Relaxed structures from a DFT study of an N dangling bond (backed by three Ga) near the interface of Al2SiO5 on GaN(0001)

They can include metastable forms and reference structures, such as a clean host or a free molecule. Learned potentials proposed many of the starting structures, and made any amorphous part.

A reaction's end (Al30Ga75H5N75O76Si15, net moment 1 μB), relaxed in r2SCAN:
276
Lattice="11.4785 0 0 -0.4415 11.47 0 0.5053 -0.5656 23.5528" pbc="T T T"
N 3.586 0.919 0.043
N 7.247 8.6 0.037
N 1.005 10.139 0.044
N 0.469 1.666 0.062
N 2.701 3.964 0.079
N 8.075 5.539 0.097
N 10.288 7.844 0.054
N 9.387 10.87 0.074
Ga 8.459 0.72 0.496
Ga 5.381 1.481 0.514
Ga 7.563 3.72 0.549
Ga 3.641 7.537 0.546
Ga 10.683 3.003 0.647
Ga 4.513 4.52 0.579
Ga 1.421 5.293 0.628
Ga 9.88 6.003 0.613
Ga 6.701 6.826 0.632
Ga 5.856 9.829 0.562
Ga 2.823 10.556 0.606
Ga 2.247 2.193 0.692
Ga 0.592 8.332 0.655
Ga 8.943 9.079 0.718
Ga -0.326 11.38 0.718
N 8.474 0.684 2.479
N 5.398 1.44 2.491
N 7.597 3.735 2.517
N 3.618 7.56 2.539
N 5.852 9.876 2.53
N 2.294 2.191 2.616
N 10.69 2.978 2.593
N 4.513 4.497 2.552
N 1.43 5.292 2.58
N 9.83 6.037 2.57
N 6.727 6.809 2.587
N 0.565 8.331 2.588
N 8.952 9.097 2.635
N 2.761 10.615 2.565
N -0.342 11.376 2.636
Ga 6.719 0.182 3.173
Ga 3.645 0.923 3.203
Ga 8.911 2.464 3.175
Ga 5.833 3.226 3.166
Ga 2.754 3.996 3.196
Ga 11.146 4.765 3.215
Ga 8.049 5.521 3.18
Ga 4.949 6.286 3.174
Ga 1.886 7.059 3.235
Ga 10.278 7.814 3.232
Ga 7.162 8.591 3.208
Ga 4.085 9.338 3.182
Ga 1.006 10.112 3.24
Ga 9.354 10.895 3.224
Ga 0.53 1.699 3.251
N 6.724 0.179 5.135
N 8.926 2.46 5.132
N 5.835 3.228 5.125
N 8.052 5.521 5.14
N 4.95 6.288 5.133
N 4.076 9.349 5.146
N 3.633 0.929 5.161
N 0.54 1.693 5.197
N 2.746 3.987 5.155
N 11.147 4.757 5.161
N 1.871 7.06 5.181
N 10.272 7.827 5.179
N 7.161 8.592 5.16
N 0.991 10.118 5.187
N 9.368 10.888 5.171
Ga 11.576 -0.092 5.832
Ga 8.486 0.687 5.795
Ga 5.395 1.452 5.779
Ga 2.313 2.207 5.814
Ga 10.689 2.975 5.788
Ga 7.6 3.734 5.766
Ga 4.513 4.508 5.773
Ga 1.435 5.269 5.797
Ga 9.821 6.034 5.777
Ga 6.712 6.797 5.767
Ga 3.647 7.565 5.797
Ga 0.559 8.339 5.83
Ga 8.929 9.097 5.797
Ga 5.833 9.864 5.791
Ga 2.759 10.616 5.822
N 8.499 0.685 7.745
N 5.383 1.46 7.728
N 10.698 2.975 7.739
N 7.602 3.731 7.721
N 4.504 4.509 7.726
N 1.438 5.272 7.745
N 9.833 6.036 7.721
N 6.706 6.795 7.719
N 3.647 7.561 7.743
N 5.828 9.867 7.745
N 11.568 -0.099 7.798
N 2.307 2.201 7.784
N 0.57 8.355 7.784
N 8.933 9.091 7.751
N 2.749 10.612 7.787
Ga 6.718 0.194 8.345
Ga 8.053 5.532 8.309
Ga 3.642 0.919 8.412
Ga 0.524 1.694 8.396
Ga 8.937 2.472 8.375
Ga 5.823 3.246 8.363
Ga 2.754 4.003 8.394
Ga 11.154 4.757 8.36
Ga 4.946 6.279 8.401
Ga 1.892 7.055 8.393
Ga 10.276 7.822 8.367
Ga 7.156 8.577 8.362
Ga 4.071 9.325 8.428
Ga 9.35 10.864 8.429
Ga 0.992 10.135 8.476
N 8.074 5.547 10.236
N 6.711 0.225 10.268
N 8.948 2.488 10.336
N 5.814 3.263 10.31
N 11.169 4.753 10.311
N 1.899 7.052 10.327
N 10.309 7.811 10.305
N 7.144 8.566 10.302
N 3.638 0.911 10.384
N 0.503 1.69 10.361
N 2.742 4.002 10.364
N 4.939 6.257 10.36
N 4.071 9.296 10.38
N 9.309 10.853 10.41
N 0.98 10.167 10.493
Ga 5.404 1.464 10.939
Ga 2.288 2.202 10.888
Ga 7.598 3.793 10.852
Ga 9.832 6.038 10.855
Ga 6.717 6.777 10.89
Ga 0.584 8.319 10.95
Ga 5.845 9.881 10.895
Ga 8.438 0.712 10.964
Ga 10.699 3.003 10.979
Ga 4.501 4.506 11.047
Ga 1.435 5.298 10.962
Ga 8.909 9.014 11.01
Ga 11.487 -0.067 11.052
Ga 3.642 7.521 11.117
Ga 2.817 10.587 11.119
H 9.013 8.642 12.489
O 6.007 10.349 12.604
O 7.57 3.833 12.7
O 9.793 5.677 12.703
O 6.835 6.408 12.678
O 8.345 1.088 12.833
O 5.452 1.817 12.798
O 2.232 2.093 12.751
O 0.965 8.179 12.762
O 11.086 0.373 12.906
O 11.099 3.157 12.886
O 4.16 4.163 12.917
O 1.187 5.455 12.864
O 3.572 7.077 12.896
O 3.305 10.426 12.886
Al 7.108 2.265 13.411
Al 0.614 1.779 13.517
Al 11.14 4.833 13.488
Al 8.189 5.432 13.504
Al 3.864 2.242 13.606
Al 2.151 6.663 13.792
Al 9.502 0.184 13.883
O 8.135 10.096 14.009
Si 6.447 10.084 14.093
Si 0.551 8.826 14.187
Al 6.348 7.047 14.283
Si 4.276 4.767 14.449
O 1.328 10.215 14.441
Si 2.871 10.795 14.379
O 10.491 8.892 14.471
O 3.459 0.893 14.642
O 8.125 7.037 14.616
O 5.94 8.655 14.626
O 5.56 5.6 14.85
Al 8.832 8.636 14.842
O 8.757 4.479 14.874
O 7.103 2.418 15.081
O 4.083 3.255 15.139
O 2.949 5.52 15.101
O 1.154 7.547 15.089
O 6.468 -0.269 15.15
O 0.781 1.73 15.192
O 11.201 5.243 15.265
O 9.723 0.755 15.463
O 3.55 10.277 15.842
Si 9.768 4.756 16.025
Al 0.099 6.759 16.439
O 8.627 9.234 16.416
Al 5.61 -0.362 16.644
Al 1.059 0.818 16.57
Si 6.667 2.449 16.576
O 5.3 1.533 16.836
Al 3.617 2.413 16.756
O 10.106 3.371 16.855
O 9.701 6.12 16.943
O 0.757 10.575 16.879
Al 9.488 1.364 17.01
O 1.782 3.517 16.963
Al 2.785 5.058 16.967
O 6.613 3.899 17.234
O 2.683 0.982 17.299
O 1.464 6.187 17.426
O 11.155 8.15 17.414
Al 2.656 10.642 17.394
O 7.769 1.608 17.519
Al 0.243 3.24 17.69
O 3.892 6.618 17.683
O 6.715 6.79 17.697
O 6.529 10.148 17.743
O 4.009 3.898 17.756
Si 8.138 9.71 17.823
O 11.307 1.391 17.879
Si 0.389 9.425 17.982
O 9.366 -0.275 18.225
Al 8.433 6.749 18.199
O 2.025 9.061 18.201
O 4.21 10.821 18.211
Si 5.33 6.914 18.498
Al 2.417 7.331 18.453
Al 5.561 4.089 18.604
O 8.426 8.451 18.816
O 11.323 4.092 19.153
O 8.838 5.307 19.242
O 4.979 8.319 19.245
Al 5.443 10.076 19.211
O 11.241 10.198 19.218
Al 10.745 0.152 19.253
Al 7.524 1.724 19.375
O 9.15 2.54 19.442
O 5.405 5.61 19.538
O 6.163 2.79 19.633
Si 9.766 4.079 19.646
O 7.096 0.073 19.951
O 2.073 6.958 20.056
O 10.673 0.901 20.904
O 5.345 10.038 21.079
H 8.096 5.836 21.236
O 9.444 7.424 21.249
O 1.752 -0.36 21.305
O 7.647 1.962 21.34
O 1.402 2.567 21.306
O 10.114 3.81 21.28
O 2.343 4.716 21.305
O 8.038 9.864 21.345
O 4.572 2.477 21.422
O 6.329 7.537 21.353
O 2.949 9.066 21.354
Al 9.422 2.138 21.534
Si 6.187 2.865 21.517
O 6.561 4.421 21.507
Al 5.665 5.895 21.508
O 0.273 6.014 21.459
Si 2.432 6.344 21.494
O 4.054 6.69 21.503
Al 4.612 8.453 21.545
O 0.284 8.644 21.45
Si 6.752 10.808 21.476
Al 0.459 4.226 21.569
Al 7.932 8.142 21.686
Al 0.821 0.99 21.76
Al 3.046 3.178 21.788
Si 1.546 9.607 21.821
Si 10.906 7.331 21.851
H 4.05 0.364 22.575
H 8.544 5.013 22.626
H 9.894 10.226 22.608
N 7.177 -0.346 23.257
N 9.463 1.929 23.428
N 6.302 2.67 23.425
N 2.318 6.519 23.368
N 11.693 4.167 23.511
N 5.481 5.726 23.538
N 4.632 8.741 23.505

A reaction's end (Al30Ga75H5N75O76Si15, net moment 1 μB), relaxed in r2SCAN:
276
Lattice="11.4785 0 0 -0.4415 11.47 0 0.5053 -0.5656 23.5528" pbc="T T T"
N 3.592 0.918 0.042
N 7.253 8.599 0.036
N 1.011 10.138 0.043
N 0.475 1.665 0.061
N 2.707 3.963 0.078
N 8.081 5.538 0.097
N 10.294 7.843 0.053
N 9.394 10.87 0.073
Ga 8.465 0.719 0.495
Ga 5.387 1.48 0.513
Ga 7.569 3.719 0.549
Ga 3.647 7.536 0.544
Ga 10.689 3.002 0.646
Ga 4.519 4.519 0.578
Ga 1.427 5.292 0.627
Ga 9.886 6.002 0.612
Ga 6.707 6.826 0.63
Ga 5.862 9.828 0.561
Ga 2.829 10.555 0.605
Ga 2.253 2.192 0.69
Ga 0.598 8.331 0.654
Ga 8.95 9.078 0.716
Ga -0.32 11.379 0.717
N 8.48 0.683 2.478
N 5.404 1.439 2.49
N 7.603 3.733 2.517
N 3.624 7.559 2.538
N 5.859 9.875 2.529
N 2.3 2.191 2.615
N 10.696 2.977 2.592
N 4.519 4.496 2.551
N 1.436 5.292 2.579
N 9.836 6.037 2.569
N 6.733 6.808 2.586
N 0.571 8.33 2.587
N 8.958 9.096 2.634
N 2.767 10.614 2.564
N -0.336 11.375 2.635
Ga 6.726 0.181 3.172
Ga 3.651 0.922 3.202
Ga 0.536 1.698 3.249
Ga 8.917 2.463 3.174
Ga 5.839 3.225 3.165
Ga 2.76 3.995 3.195
Ga 11.152 4.764 3.214
Ga 8.055 5.52 3.179
Ga 4.955 6.285 3.172
Ga 1.892 7.058 3.233
Ga 10.284 7.813 3.231
Ga 7.168 8.59 3.206
Ga 4.091 9.337 3.181
Ga 1.012 10.111 3.238
Ga 9.36 10.894 3.223
N 6.73 0.178 5.134
N 8.932 2.459 5.131
N 5.842 3.227 5.124
N 8.058 5.52 5.139
N 4.956 6.287 5.132
N 4.082 9.348 5.145
N 3.639 0.928 5.16
N 0.547 1.692 5.196
N 2.752 3.986 5.154
N 11.153 4.756 5.16
N 1.878 7.059 5.179
N 10.278 7.826 5.178
N 7.168 8.591 5.159
N 0.997 10.117 5.186
N 9.374 10.887 5.17
Ga 11.582 -0.093 5.831
Ga 8.492 0.686 5.794
Ga 5.401 1.452 5.779
Ga 2.319 2.207 5.813
Ga 10.695 2.974 5.787
Ga 7.606 3.733 5.766
Ga 4.519 4.507 5.772
Ga 1.441 5.268 5.796
Ga 9.827 6.033 5.776
Ga 6.718 6.796 5.766
Ga 3.653 7.564 5.796
Ga 0.565 8.338 5.829
Ga 8.935 9.096 5.796
Ga 5.839 9.863 5.79
Ga 2.765 10.615 5.821
N 8.506 0.684 7.744
N 5.389 1.459 7.727
N 10.704 2.974 7.738
N 7.608 3.73 7.72
N 4.51 4.508 7.725
N 1.444 5.272 7.744
N 9.839 6.035 7.72
N 6.712 6.794 7.718
N 3.653 7.56 7.742
N 8.939 9.09 7.75
N 5.834 9.866 7.744
N 11.574 -0.1 7.797
N 2.313 2.2 7.783
N 0.576 8.354 7.782
N 2.755 10.611 7.786
Ga 6.724 0.194 8.344
Ga 8.059 5.531 8.308
Ga 3.648 0.918 8.411
Ga 0.53 1.693 8.395
Ga 8.943 2.471 8.374
Ga 5.829 3.245 8.362
Ga 2.76 4.002 8.393
Ga 11.16 4.756 8.359
Ga 4.952 6.278 8.4
Ga 1.898 7.054 8.392
Ga 10.282 7.821 8.365
Ga 7.162 8.576 8.361
Ga 4.078 9.324 8.427
Ga 9.356 10.864 8.427
Ga 0.998 10.134 8.474
N 8.08 5.546 10.235
N 6.717 0.224 10.267
N 8.955 2.487 10.335
N 5.82 3.262 10.309
N 11.175 4.752 10.31
N 1.905 7.051 10.326
N 10.315 7.81 10.304
N 7.151 8.565 10.301
N 3.644 0.91 10.383
N 0.509 1.689 10.36
N 2.748 4.002 10.363
N 4.945 6.256 10.359
N 4.077 9.295 10.379
N 9.315 10.853 10.409
N 0.986 10.166 10.492
Ga 5.41 1.463 10.938
Ga 2.294 2.201 10.887
Ga 7.604 3.792 10.851
Ga 9.838 6.037 10.854
Ga 6.723 6.776 10.889
Ga 0.59 8.318 10.948
Ga 5.851 9.88 10.894
Ga 8.444 0.711 10.963
Ga 10.705 3.003 10.978
Ga 4.507 4.505 11.046
Ga 1.441 5.297 10.961
Ga 8.915 9.013 11.009
Ga 11.493 -0.068 11.051
Ga 3.648 7.52 11.116
Ga 2.823 10.587 11.118
H 9.02 8.642 12.487
O 6.013 10.348 12.603
O 2.238 2.092 12.749
O 7.576 3.832 12.699
O 9.799 5.676 12.701
O 6.841 6.407 12.677
O 8.351 1.087 12.832
O 5.459 1.817 12.797
O 0.97 8.178 12.761
O 11.092 0.372 12.905
O 11.105 3.156 12.885
O 4.166 4.162 12.916
O 1.193 5.454 12.863
O 3.578 7.076 12.895
O 3.311 10.424 12.885
Al 7.114 2.264 13.409
Al 0.62 1.778 13.516
Al 11.146 4.832 13.487
Al 8.195 5.431 13.503
Al 3.871 2.241 13.605
Al 2.157 6.662 13.791
Al 9.508 0.183 13.882
O 8.141 10.095 14.008
Si 6.453 10.083 14.092
Si 0.557 8.825 14.187
Al 6.354 7.046 14.283
Si 4.282 4.766 14.448
O 1.334 10.214 14.441
Si 2.877 10.794 14.377
O 10.497 8.892 14.471
O 3.465 0.892 14.641
O 8.132 7.036 14.615
O 5.945 8.654 14.625
O 5.566 5.599 14.849
Al 8.838 8.635 14.841
O 8.763 4.478 14.873
O 6.474 -0.27 15.149
O 7.109 2.418 15.08
O 4.09 3.254 15.138
O 2.955 5.519 15.1
O 1.16 7.546 15.088
O 0.787 1.73 15.191
O 11.207 5.242 15.264
O 9.729 0.754 15.462
O 3.556 10.276 15.841
Si 9.774 4.755 16.024
Al 0.105 6.758 16.438
O 8.633 9.233 16.415
Al 5.616 -0.363 16.643
Al 1.066 0.818 16.569
Si 6.674 2.449 16.575
O 5.306 1.532 16.835
Al 3.624 2.412 16.755
O 10.112 3.37 16.854
O 9.707 6.119 16.943
O 0.763 10.574 16.878
Al 9.494 1.363 17.009
O 1.787 3.516 16.962
Al 2.791 5.057 16.966
O 6.619 3.898 17.233
O 2.69 0.981 17.298
O 1.469 6.186 17.425
O 11.16 8.149 17.412
Al 2.662 10.641 17.392
O 7.776 1.608 17.518
Al 0.248 3.239 17.689
O 3.898 6.617 17.683
O 6.721 6.789 17.697
O 6.535 10.147 17.742
O 4.015 3.897 17.754
Si 8.144 9.709 17.822
O 11.313 1.39 17.878
Si 0.395 9.424 17.98
O 9.372 -0.276 18.224
Al 8.439 6.748 18.199
O 2.031 9.06 18.2
O 4.216 10.82 18.21
Si 5.336 6.913 18.498
Al 2.423 7.331 18.452
Al 5.567 4.088 18.603
O 8.431 8.451 18.815
O 11.328 4.091 19.153
O 8.844 5.307 19.242
O 4.984 8.318 19.245
Al 5.449 10.075 19.21
O 11.246 10.197 19.217
Al 10.751 0.151 19.252
Al 7.53 1.724 19.373
O 9.155 2.54 19.441
O 5.41 5.609 19.538
O 6.169 2.789 19.633
Si 9.771 4.078 19.646
O 7.102 0.073 19.95
O 2.079 6.958 20.055
O 10.679 0.9 20.902
O 5.351 10.038 21.078
H 8.105 5.832 21.244
O 9.45 7.424 21.247
O 1.757 -0.361 21.303
O 7.653 1.96 21.338
O 1.408 2.567 21.304
O 10.12 3.808 21.279
O 2.349 4.715 21.304
O 8.045 9.864 21.344
O 4.577 2.475 21.422
O 6.336 7.535 21.351
O 0.291 8.643 21.449
O 2.956 9.066 21.353
Al 9.428 2.137 21.533
Si 6.192 2.864 21.516
O 6.567 4.42 21.506
Al 5.671 5.894 21.507
O 0.279 6.012 21.458
Si 2.438 6.344 21.493
O 4.06 6.69 21.502
Al 4.619 8.452 21.544
Si 6.758 10.808 21.475
Al 0.465 4.226 21.567
Al 7.938 8.142 21.685
Al 0.828 0.989 21.759
Al 3.052 3.177 21.787
Si 10.911 7.33 21.85
Si 1.552 9.606 21.82
H 4.056 0.363 22.574
H 8.553 5.008 22.625
H 9.9 10.225 22.606
N 7.183 -0.346 23.256
N 9.469 1.928 23.427
N 6.308 2.669 23.424
N 2.324 6.518 23.366
N 11.699 4.166 23.509
N 5.487 5.725 23.537
N 4.638 8.74 23.504

A reaction's end (Al30Ga75H5N75O76Si15, net moment 1 μB), relaxed in HSE06:
276
Lattice="11.4785 0 0 -0.4415 11.47 0 0.5053 -0.5656 23.5528" pbc="T T T"
N 4.967 6.292 -0.002
N 3.581 0.921 0.052
N 0.464 1.667 0.07
N 2.697 3.965 0.093
N 8.07 5.541 0.103
N 10.286 7.845 0.07
N 7.241 8.595 0.053
N 0.999 10.141 0.059
N 9.381 10.87 0.082
Ga 8.455 0.723 0.495
Ga 5.378 1.481 0.515
Ga 7.561 3.72 0.548
Ga 3.633 7.538 0.55
Ga 10.678 3.003 0.65
Ga 4.509 4.518 0.585
Ga 1.42 5.297 0.636
Ga 9.873 6.006 0.625
Ga 6.694 6.823 0.64
Ga 5.852 9.829 0.567
Ga 2.817 10.559 0.615
Ga 2.242 2.194 0.7
Ga 0.589 8.334 0.666
Ga 8.938 9.081 0.726
Ga -0.333 11.382 0.725
N 8.469 0.687 2.48
N 5.395 1.44 2.492
N 7.594 3.735 2.518
N 3.613 7.562 2.544
N 5.848 9.877 2.534
N 2.29 2.193 2.623
N 10.685 2.979 2.596
N 4.509 4.497 2.557
N 1.426 5.294 2.587
N 9.825 6.039 2.579
N 6.722 6.808 2.594
N 0.561 8.333 2.597
N 8.947 9.099 2.642
N 2.757 10.617 2.572
N -0.347 11.378 2.641
Ga 6.715 0.184 3.174
Ga 3.642 0.925 3.206
Ga 8.907 2.465 3.176
Ga 5.83 3.226 3.167
Ga 2.75 3.998 3.199
Ga 11.142 4.766 3.217
Ga 8.044 5.521 3.184
Ga 4.943 6.287 3.176
Ga 1.882 7.061 3.239
Ga 10.273 7.816 3.237
Ga 7.156 8.592 3.21
Ga 4.081 9.339 3.184
Ga 1.002 10.115 3.244
Ga 9.348 10.897 3.227
Ga 0.525 1.701 3.253
N 6.72 0.181 5.135
N 8.922 2.462 5.133
N 5.832 3.229 5.126
N 8.047 5.522 5.142
N 4.945 6.289 5.135
N 4.072 9.35 5.147
N 3.63 0.931 5.162
N 0.536 1.695 5.198
N 2.743 3.989 5.157
N 11.143 4.758 5.162
N 1.868 7.062 5.183
N 10.267 7.829 5.182
N 7.157 8.593 5.162
N 0.987 10.121 5.19
N 9.363 10.89 5.172
Ga 11.572 -0.09 5.831
Ga 8.482 0.689 5.795
Ga 5.392 1.454 5.78
Ga 2.31 2.209 5.812
Ga 10.685 2.976 5.787
Ga 7.596 3.735 5.766
Ga 4.51 4.509 5.772
Ga 1.431 5.27 5.795
Ga 9.816 6.035 5.776
Ga 6.708 6.798 5.767
Ga 3.643 7.567 5.797
Ga 0.555 8.341 5.829
Ga 8.924 9.099 5.796
Ga 5.829 9.866 5.791
Ga 2.755 10.618 5.822
N 8.494 0.687 7.744
N 5.38 1.461 7.727
N 10.694 2.976 7.737
N 7.599 3.732 7.719
N 4.501 4.51 7.725
N 1.434 5.274 7.742
N 9.829 6.038 7.719
N 6.703 6.797 7.718
N 3.643 7.563 7.742
N 8.928 9.094 7.749
N 5.824 9.869 7.744
N 11.564 -0.096 7.795
N 2.303 2.203 7.781
N 0.566 8.357 7.78
N 2.746 10.615 7.786
Ga 6.714 0.196 8.344
Ga 8.049 5.533 8.304
Ga 3.639 0.922 8.409
Ga 0.521 1.697 8.391
Ga 8.934 2.474 8.372
Ga 5.82 3.247 8.361
Ga 2.751 4.004 8.39
Ga 11.15 4.759 8.354
Ga 4.943 6.28 8.397
Ga 1.887 7.057 8.386
Ga 10.272 7.824 8.36
Ga 7.152 8.579 8.358
Ga 4.067 9.327 8.425
Ga 9.346 10.868 8.423
Ga 0.988 10.138 8.47
N 8.072 5.546 10.23
N 6.708 0.227 10.268
N 8.947 2.492 10.332
N 5.812 3.265 10.307
N 11.165 4.754 10.303
N 1.893 7.054 10.318
N 10.305 7.812 10.296
N 7.139 8.568 10.297
N 3.637 0.916 10.379
N 0.502 1.693 10.355
N 2.738 4.005 10.358
N 4.937 6.257 10.356
N 4.067 9.298 10.378
N 9.306 10.859 10.402
N 0.975 10.171 10.484
Ga 9.829 6.039 10.845
Ga 5.401 1.468 10.937
Ga 2.285 2.205 10.884
Ga 7.596 3.793 10.851
Ga 6.716 6.776 10.883
Ga 0.579 8.322 10.94
Ga 5.841 9.883 10.893
Ga 11.483 -0.061 11.042
Ga 8.435 0.717 10.958
Ga 10.699 3.006 10.972
Ga 4.496 4.506 11.039
Ga 1.429 5.301 10.953
Ga 8.906 9.018 10.995
Ga 3.635 7.52 11.105
Ga 2.812 10.592 11.109
H 9.018 8.651 12.479
O 6.001 10.34 12.605
O 2.23 2.094 12.745
O 7.57 3.831 12.698
O 9.793 5.673 12.689
O 6.847 6.407 12.669
O 0.958 8.186 12.75
O 8.339 1.09 12.827
O 5.452 1.825 12.797
O 11.081 0.383 12.895
O 11.105 3.161 12.877
O 4.155 4.161 12.911
O 1.179 5.457 12.853
O 3.558 7.072 12.881
O 3.289 10.453 12.878
Al 7.108 2.267 13.416
Al 0.612 1.781 13.512
Al 11.136 4.835 13.481
Al 8.195 5.431 13.495
Al 3.862 2.244 13.601
Al 2.149 6.653 13.782
Al 9.499 0.19 13.874
O 8.14 10.097 13.995
Si 6.455 10.078 14.088
Si 0.552 8.819 14.179
Al 6.36 7.042 14.271
Si 4.277 4.767 14.439
O 1.335 10.2 14.446
Si 2.866 10.802 14.375
O 10.495 8.884 14.464
O 3.45 0.901 14.643
O 8.132 7.035 14.604
O 5.956 8.648 14.615
O 5.559 5.602 14.829
Al 8.835 8.636 14.83
O 8.774 4.484 14.863
O 7.113 2.414 15.088
O 4.092 3.256 15.131
O 2.953 5.514 15.093
O 1.155 7.537 15.07
O 6.482 -0.285 15.155
O 0.776 1.717 15.185
O 11.205 5.247 15.257
O 9.715 0.757 15.453
O 3.557 10.288 15.831
Si 9.778 4.759 16.018
Al 0.109 6.759 16.43
O 8.617 9.236 16.4
Al 5.617 -0.369 16.64
Al 1.08 0.829 16.569
Si 6.679 2.442 16.583
Al 3.638 2.406 16.743
O 5.315 1.523 16.834
O 10.11 3.376 16.846
O 9.71 6.119 16.939
O 0.783 10.587 16.883
Al 9.491 1.34 17.006
O 1.779 3.512 16.953
Al 2.784 5.046 16.959
O 6.606 3.884 17.245
O 2.701 0.987 17.298
O 1.473 6.186 17.416
O 11.175 8.159 17.392
Al 2.667 10.642 17.383
O 7.784 1.613 17.534
Al 0.239 3.239 17.674
O 4.006 3.887 17.748
O 3.897 6.605 17.687
O 6.721 6.769 17.721
Si 8.148 9.7 17.814
O 6.543 10.144 17.756
O 11.307 1.388 17.868
Si 0.409 9.427 17.971
O 9.381 -0.285 18.215
Al 8.442 6.737 18.199
O 2.038 9.056 18.189
O 4.222 10.808 18.201
Al 2.426 7.324 18.45
Si 5.331 6.898 18.507
Al 5.551 4.079 18.609
O 8.446 8.441 18.797
O 11.328 4.084 19.138
Al 10.757 0.148 19.245
O 8.859 5.306 19.244
O 4.983 8.307 19.24
Al 5.447 10.058 19.207
O 11.258 10.2 19.205
Al 7.526 1.729 19.393
O 9.153 2.543 19.467
O 5.389 5.598 19.547
O 6.158 2.788 19.646
Si 9.783 4.078 19.645
O 7.108 0.075 19.972
O 2.076 6.957 20.053
O 10.681 0.902 20.896
O 5.343 10.029 21.071
H 8.056 5.837 21.21
O 1.745 -0.361 21.322
O 7.646 1.979 21.347
O 1.404 2.572 21.327
O 10.136 3.818 21.277
O 2.336 4.718 21.323
O 9.444 7.41 21.277
O 4.569 2.491 21.434
O 6.316 7.531 21.372
O 2.94 9.064 21.373
O 8.027 9.84 21.356
Al 9.426 2.147 21.523
Si 6.184 2.872 21.524
O 6.548 4.428 21.518
Al 5.645 5.895 21.524
O 0.306 6.031 21.486
Si 2.406 6.35 21.502
O 4.037 6.692 21.518
O 0.277 8.65 21.469
Si 6.75 10.791 21.479
Al 0.467 4.231 21.599
Al 4.603 8.452 21.563
Al 7.925 8.123 21.706
Al 0.82 0.994 21.768
Al 3.045 3.185 21.804
Si 1.539 9.609 21.838
Si 10.907 7.335 21.871
H 4.041 0.366 22.587
H 8.539 5.017 22.635
H 9.889 10.223 22.618
N 7.174 -0.349 23.257
N 9.462 1.931 23.423
N 6.3 2.671 23.431
N 2.313 6.522 23.381
N 11.689 4.172 23.528
N 4.626 8.745 23.518
